Relaxed structures from a DFT study of the aqueous equilibrium [AgI(H2O)] + I⁻ ⇌ [AgI2(H2O)]⁻

They can include metastable forms and fragments. Learned potentials proposed many of the starting structures.

A dissolved species (1 Ag and 2 I atoms, charge -1, singlet), relaxed in B3LYP-D4 in a continuum of water:
3
pbc="F F F"
Ag 0 0.001 -0.002
I -0.826 2.244 1.208
I 0.826 -2.245 -1.206

A dissolved species with 12 outer waters (1 Ag, 24 H, 2 I and 12 O atoms, charge -1, singlet), relaxed in B3LYP-D4 in a continuum of water:
39
pbc="F F F"
Ag -2.215 0.551 -2.694
I -2.241 3.124 -1.879
I -2.246 -1.975 -3.616
O -0.749 -0.572 0.833
H -1.176 0.077 1.449
H -0.28 -0.021 0.164
O 1.851 2.272 1.207
H 2.478 2.951 0.914
H 1.519 1.842 0.374
O 1.211 -2.73 -2.583
H 1.352 -3.054 -1.657
H 0.246 -2.663 -2.698
O 0.696 1.055 -0.888
H 0.094 1.689 -1.314
H 1.212 0.625 -1.624
O 3.211 0.132 2.325
H 4.007 0.012 1.786
H 2.764 0.925 1.941
O -3.163 -1.555 -0.016
H -3.105 -1.786 -0.959
H -2.244 -1.279 0.228
O -2.113 1.219 2.399
H -1.64 2.052 2.165
H -2.906 1.204 1.816
O -0.668 3.457 1.59
H -0.997 3.519 0.677
H 0.242 3.092 1.497
O 1.351 -1.915 1.962
H 0.568 -1.423 1.609
H 2.043 -1.224 2.082
O 1.733 -3.67 -0.069
H 1.657 -3.019 0.68
H 2.644 -3.997 -0.03
O -4.212 0.947 0.541
H -3.891 1.543 -0.158
H -3.91 0.05 0.255
O 2.061 -0.173 -2.848
H 1.798 -1.128 -2.756
H 3.019 -0.157 -2.706

A dissolved species with 12 outer waters (1 Ag, 26 H, 2 I and 13 O atoms, charge -1, singlet), relaxed in B3LYP-D4 in a continuum of water:
42
pbc="F F F"
Ag 0.017 1.809 1.081
I -1.175 0.341 3.102
I 0.734 4.289 0.122
O 1.035 0.099 -0.462
H 0.878 -0.745 0.028
H 2.013 0.241 -0.426
O -2.867 -0.178 -0.182
H -2.175 0.04 -0.859
H -2.404 -0.135 0.674
O 2.479 0.626 3.575
H 2.728 0.689 4.51
H 1.503 0.596 3.574
O -3.732 2.536 -0.497
H -3.528 1.592 -0.327
H -3.056 2.804 -1.151
O -0.912 -4.115 0.036
H -0.431 -4.617 -0.639
H -1.648 -3.659 -0.454
O -1.052 0.42 -2.136
H -0.203 0.355 -1.633
H -1.199 1.377 -2.31
O 3.74 0.341 -0.054
H 3.75 1.145 0.515
H 3.671 -0.396 0.597
O -2.915 -2.787 -1.233
H -2.984 -1.927 -0.76
H -2.539 -2.53 -2.108
O 3.56 2.466 1.757
H 2.839 3.02 1.409
H 3.137 1.906 2.447
O 3.214 -1.563 1.933
H 3.007 -0.866 2.591
H 2.332 -1.877 1.637
O -1.792 -1.776 -3.581
H -1.467 -0.951 -3.144
H -0.992 -2.235 -3.879
O -1.613 3.127 -2.335
H -0.928 3.584 -1.807
H -1.679 3.626 -3.164
O 0.587 -2.113 1.09
H 0.058 -2.862 0.708
H 0.012 -1.697 1.758
